Relaxed structures: Fm-3m CaF2(111) on P312 SrGeTeO6(0001)

7 cells of CaF2(111) on 4 of SrGeTeO6(0001), with [3-1-2] along [11-20]; the film is strained by −0.2% and −0.2% in the plane and +0.2% along its normal. The learned potential PET-MAD placed the film on the substrate, for up to three pairs of terminations. DFT then relaxed up to 6 Å on each side of the interface, with the rest of the substrate held and the rest of the film rigid, and the same atoms of each slab alone.

The interface (42 Ca, 84 F, 16 Ge, 96 O, 16 Sr and 16 Te atoms), relaxed in r2SCAN+rVV10:
270
Lattice="-10.1345 0 0 5.0672 -8.7767 0 0 0 53.76" pbc="T T F"
Sr -7.543 -4.412 6.824
Sr -10.077 -0.023 6.824
O -4.594 -4.415 7.949
O -7.127 -0.027 7.949
O -4.137 -7.067 8.023
O 1.003 -7.052 7.992
O -6.584 -6.139 7.979
O -1.534 -6.019 8.032
O -6.67 -2.678 8.023
O -1.53 -2.663 7.992
O -9.118 -1.751 7.979
O -4.068 -1.63 8.032
O 0.648 -4.414 8.054
O -1.886 -0.025 8.054
Te -2.498 -7.294 9.063
Te 2.508 -7.335 9.137
Ge -0.008 -5.891 9.076
Ge -5.048 -5.812 9.115
Te -5.031 -2.906 9.063
Te -0.026 -2.947 9.137
Ge -2.541 -1.503 9.076
Ge -7.582 -1.424 9.115
O -3.168 -8.772 10.166
O -6.009 -7.082 10.174
O -0.917 -7.146 10.178
O -3.498 -6.027 10.16
O 1.558 -6.034 10.198
O -5.701 -4.383 10.166
O -0.601 -4.44 10.194
O -3.451 -2.758 10.178
O -8.542 -2.694 10.174
O -6.032 -1.639 10.16
O -0.976 -1.645 10.198
O -3.134 -0.051 10.194
Sr -5.065 -8.768 11.814
Sr -7.599 -4.38 11.814
Sr -2.533 -4.398 11.812
Sr -5.067 -0.01 11.812
O -4.114 -7.1 13.436
O 0.953 -7.1 13.436
O -6.625 -6.052 13.436
O -1.558 -6.052 13.436
O -4.462 -4.401 13.436
O 0.605 -4.401 13.436
O -6.648 -2.712 13.436
O -1.58 -2.712 13.436
O -9.159 -1.664 13.436
O -4.092 -1.664 13.436
O -6.996 -0.013 13.436
O -1.929 -0.013 13.436
Te -2.534 -7.314 14.511
Te 2.534 -7.314 14.511
Ge -5.067 -5.851 14.511
Ge 0 -5.851 14.511
Te -5.067 -2.926 14.511
Te 0 -2.926 14.511
Ge -7.601 -1.463 14.511
Ge -2.534 -1.463 14.511
O -6.02 -7.1 15.586
O -0.953 -7.1 15.586
O -3.509 -6.052 15.586
O 1.558 -6.052 15.586
O -5.672 -4.401 15.586
O -0.605 -4.401 15.586
O -8.554 -2.712 15.586
O -3.487 -2.712 15.586
O -6.043 -1.664 15.586
O -0.976 -1.664 15.586
O -8.206 -0.013 15.586
O -3.139 -0.013 15.586
Sr -2.534 -4.388 17.21
Sr 2.534 -4.388 17.21
Sr -5.067 0 17.21
Sr 0 0 17.21
O -4.114 -7.1 18.834
O 0.953 -7.1 18.834
O -6.625 -6.052 18.834
O -1.558 -6.052 18.834
O -4.462 -4.401 18.834
O 0.605 -4.401 18.834
O -6.648 -2.712 18.834
O -1.58 -2.712 18.834
O -9.159 -1.664 18.834
O -4.092 -1.664 18.834
O -6.996 -0.013 18.834
O -1.929 -0.013 18.834
Te -2.534 -7.314 19.909
Te 2.534 -7.314 19.909
Ge -5.067 -5.851 19.909
Ge 0 -5.851 19.909
Te -5.067 -2.926 19.909
Te 0 -2.926 19.909
Ge -7.601 -1.463 19.909
Ge -2.534 -1.463 19.909
O -6.02 -7.1 20.983
O -0.953 -7.1 20.983
O -3.509 -6.052 20.983
O 1.558 -6.052 20.983
O -5.672 -4.401 20.983
O -0.605 -4.401 20.983
O -8.554 -2.712 20.983
O -3.487 -2.712 20.983
O -6.043 -1.664 20.983
O -0.976 -1.664 20.983
O -8.206 -0.013 20.983
O -3.139 -0.013 20.983
Sr -7.605 -4.371 22.616
Sr -2.54 -4.37 22.609
Sr -5.043 -0.007 22.607
Sr -0.022 -0.029 22.604
O 3.106 -8.76 24.211
O -4.192 -7.134 24.225
O -4.493 -4.468 24.224
O -1.5 -2.708 24.205
O -4.056 -1.721 24.194
O 0.883 -7.119 24.302
O -1.593 -6.017 24.259
O 3.417 -6.004 24.294
O 0.655 -4.393 24.301
O -6.649 -2.708 24.256
O -9.103 -1.619 24.254
O -6.935 -0.004 24.258
Te -2.606 -7.327 25.271
Ge -0.005 -5.807 25.336
Te -5.055 -2.968 25.29
Ge -2.473 -1.481 25.25
Te 2.503 -7.321 25.372
Ge -5.167 -5.877 25.356
Te 0.071 -2.863 25.368
Ge -7.574 -1.463 25.37
O -3.446 -2.718 26.337
O -3.133 -0.106 26.35
O 4.072 -7.125 26.424
O -3.615 -6.112 26.366
O -0.564 -4.356 26.412
O -8.493 -2.682 26.44
O -5.971 -1.661 26.378
O -0.991 -1.657 26.394
O -8.082 -0.006 26.446
O -1.132 -6.873 26.469
O 1.411 -6.226 26.54
O -5.582 -4.399 26.454
Sr -0.036 -8.585 27.506
Sr -2.567 -4.493 27.562
F 1.762 -8.232 29.363
F -1.049 -5.566 29.411
F -6.523 -0.559 29.443
F -4.452 -6.797 29.489
F -3.681 -3.194 29.483
F -0.224 -1.92 29.541
F -7.432 -4.374 29.55
Ca 4.183 -8.549 29.954
Ca -8.147 -2.289 30.019
Ca 1.266 -6.019 30.135
Ca -5.317 -4.818 30.199
Ca -2.388 -7.292 30.306
Ca -1.562 -3.478 30.483
Ca -4.483 -1.103 30.451
F 3.389 -6.57 30.915
F -8.844 -0.213 30.924
F -0.191 -7.68 31.048
F 0.54 -4.006 31.047
F -5.949 -2.703 31.02
F -3.055 -5.178 31.103
F -2.345 -1.407 31.085
F 4.193 -8.562 32.522
F -5.292 -4.827 32.532
F -8.145 -2.297 32.505
F -2.37 -7.315 32.595
F 1.289 -6.057 32.551
F -1.611 -3.517 32.698
F -4.522 -1.032 32.667
Ca 3.441 -6.504 33.311
Ca -8.877 -0.223 33.315
Ca -0.184 -7.698 33.379
Ca -3.106 -5.223 33.394
Ca 0.589 -3.971 33.369
Ca -6.006 -2.725 33.365
Ca -2.317 -1.416 33.41
F -4.535 -6.895 34.145
F -0.901 -5.638 34.146
F -3.823 -3.136 34.142
F -6.711 -0.627 34.141
F 2.001 -8.13 34.153
F -7.412 -4.392 34.152
F -0.152 -1.865 34.159
F -0.182 -7.727 35.712
F 3.438 -6.473 35.712
F -3.077 -5.22 35.712
F 0.542 -3.966 35.712
F -5.973 -2.712 35.712
F -2.353 -1.458 35.712
F -8.868 -0.204 35.712
Ca 1.99 -8.145 36.497
Ca -4.525 -6.891 36.497
Ca -0.906 -5.638 36.497
Ca -7.421 -4.384 36.497
Ca -3.801 -3.13 36.497
Ca -0.182 -1.876 36.497
Ca -6.697 -0.622 36.497
F 4.162 -8.563 37.282
F -2.353 -7.309 37.282
F 1.266 -6.056 37.282
F -5.249 -4.802 37.282
F -1.629 -3.548 37.282
F -8.145 -2.294 37.282
F -4.525 -1.04 37.282
F 1.99 -8.145 38.851
F -4.525 -6.891 38.851
F -0.906 -5.638 38.851
F -7.421 -4.384 38.851
F -3.801 -3.13 38.851
F -0.182 -1.876 38.851
F -6.697 -0.622 38.851
Ca 4.162 -8.563 39.636
Ca -2.353 -7.309 39.636
Ca 1.266 -6.056 39.636
Ca -5.249 -4.802 39.636
Ca -1.629 -3.548 39.636
Ca -8.145 -2.294 39.636
Ca -4.525 -1.04 39.636
F -0.182 -7.727 40.421
F 3.438 -6.473 40.421
F -3.077 -5.22 40.421
F 0.542 -3.966 40.421
F -5.973 -2.712 40.421
F -2.353 -1.458 40.421
F -8.868 -0.204 40.421
F 4.162 -8.564 41.993
F -2.353 -7.31 41.993
F 1.267 -6.056 41.993
F -5.248 -4.802 41.993
F -1.629 -3.548 41.993
F -8.144 -2.295 41.993
F -4.524 -1.041 41.993
Ca -0.184 -7.73 42.783
Ca 3.436 -6.476 42.783
Ca -3.079 -5.223 42.783
Ca 0.54 -3.969 42.783
Ca -5.975 -2.715 42.783
Ca -2.355 -1.461 42.783
Ca -8.87 -0.207 42.783
F 1.991 -8.145 43.57
F -4.524 -6.891 43.57
F -0.904 -5.638 43.57
F -7.419 -4.384 43.57
F -3.8 -3.13 43.57
F -0.18 -1.876 43.57
F -6.695 -0.622 43.57
F -0.18 -7.723 45.112
F 3.439 -6.469 45.112
F -3.076 -5.215 45.112
F 0.544 -3.961 45.112
F -5.971 -2.707 45.112
F -2.352 -1.454 45.112
F -8.867 -0.2 45.112
Ca 1.992 -8.142 45.905
Ca -4.523 -6.889 45.905
Ca -0.904 -5.635 45.905
Ca -7.419 -4.381 45.905
Ca -3.799 -3.127 45.905
Ca -0.18 -1.873 45.905
Ca -6.695 -0.62 45.905
F 4.163 -8.558 46.719
F -2.352 -7.304 46.719
F 1.268 -6.05 46.719
F -5.247 -4.796 46.719
F -1.628 -3.543 46.719
F -8.143 -2.289 46.719
F -4.523 -1.035 46.719

The strained slab of Fm-3m CaF2(111) alone (42 Ca and 84 F atoms), relaxed in r2SCAN+rVV10:
126
Lattice="-10.1345 0 0 5.0672 -8.7767 0 0 0 30.72" pbc="T T F"
F 1.962 -8.154 6.732
F -4.553 -6.9 6.732
F -0.934 -5.646 6.733
F -7.449 -4.393 6.732
F -3.829 -3.139 6.732
F -0.21 -1.885 6.732
F -6.725 -0.631 6.733
Ca 4.133 -8.572 7.531
Ca -2.382 -7.318 7.531
Ca 1.238 -6.064 7.531
Ca -5.277 -4.81 7.531
Ca -1.658 -3.556 7.531
Ca -8.173 -2.303 7.531
Ca -4.554 -1.049 7.531
F -0.21 -7.736 8.322
F 3.41 -6.482 8.323
F -3.107 -5.228 8.323
F 0.514 -3.975 8.323
F -6.001 -2.721 8.323
F -2.382 -1.467 8.323
F -8.897 -0.213 8.323
F 4.132 -8.572 9.865
F -2.382 -7.318 9.865
F 1.237 -6.064 9.865
F -5.278 -4.81 9.865
F -1.659 -3.557 9.865
F -8.173 -2.303 9.865
F -4.554 -1.049 9.865
Ca -0.211 -7.736 10.656
Ca 3.409 -6.482 10.656
Ca -3.107 -5.228 10.656
Ca 0.513 -3.975 10.655
Ca -6.003 -2.721 10.656
Ca -2.383 -1.467 10.656
Ca -8.898 -0.213 10.656
F 1.96 -8.154 11.441
F -4.555 -6.9 11.441
F -0.935 -5.646 11.441
F -7.451 -4.393 11.441
F -3.831 -3.139 11.441
F -0.212 -1.885 11.441
F -6.727 -0.631 11.441
F -0.213 -7.736 13.006
F 3.407 -6.482 13.006
F -3.108 -5.229 13.006
F 0.511 -3.975 13.006
F -6.004 -2.721 13.006
F -2.384 -1.467 13.006
F -8.899 -0.213 13.006
Ca 1.959 -8.154 13.791
Ca -4.556 -6.9 13.791
Ca -0.936 -5.647 13.791
Ca -7.452 -4.393 13.791
Ca -3.832 -3.139 13.791
Ca -0.213 -1.885 13.791
Ca -6.728 -0.631 13.791
F 4.131 -8.572 14.576
F -2.384 -7.318 14.576
F 1.235 -6.064 14.576
F -5.28 -4.811 14.576
F -1.66 -3.557 14.576
F -8.175 -2.303 14.576
F -4.556 -1.049 14.576
F 1.959 -8.154 16.145
F -4.556 -6.9 16.145
F -0.936 -5.647 16.145
F -7.452 -4.393 16.145
F -3.832 -3.139 16.145
F -0.213 -1.885 16.145
F -6.728 -0.631 16.145
Ca 4.131 -8.572 16.93
Ca -2.384 -7.318 16.93
Ca 1.235 -6.064 16.93
Ca -5.28 -4.811 16.93
Ca -1.66 -3.557 16.93
Ca -8.175 -2.303 16.93
Ca -4.556 -1.049 16.93
F -0.213 -7.736 17.715
F 3.407 -6.482 17.715
F -3.108 -5.229 17.715
F 0.511 -3.975 17.715
F -6.004 -2.721 17.715
F -2.384 -1.467 17.715
F -8.899 -0.213 17.715
F 4.131 -8.573 19.287
F -2.384 -7.319 19.287
F 1.236 -6.065 19.287
F -5.279 -4.811 19.287
F -1.66 -3.557 19.287
F -8.175 -2.304 19.287
F -4.555 -1.05 19.287
Ca -0.214 -7.739 20.077
Ca 3.405 -6.485 20.077
Ca -3.11 -5.231 20.077
Ca 0.509 -3.978 20.077
Ca -6.006 -2.724 20.077
Ca -2.386 -1.47 20.077
Ca -8.901 -0.216 20.077
F 1.96 -8.154 20.864
F -4.555 -6.901 20.864
F -0.935 -5.647 20.864
F -7.45 -4.393 20.864
F -3.831 -3.139 20.864
F -0.211 -1.885 20.864
F -6.726 -0.631 20.864
F -0.211 -7.732 22.405
F 3.408 -6.478 22.405
F -3.107 -5.224 22.405
F 0.513 -3.97 22.405
F -6.002 -2.716 22.405
F -2.383 -1.463 22.405
F -8.898 -0.209 22.405
Ca 1.961 -8.151 23.199
Ca -4.554 -6.898 23.199
Ca -0.934 -5.644 23.199
Ca -7.449 -4.39 23.199
Ca -3.83 -3.136 23.199
Ca -0.211 -1.882 23.199
Ca -6.726 -0.628 23.199
F 4.132 -8.567 24.012
F -2.383 -7.313 24.012
F 1.237 -6.059 24.012
F -5.278 -4.805 24.012
F -1.659 -3.552 24.012
F -8.174 -2.298 24.012
F -4.554 -1.044 24.012
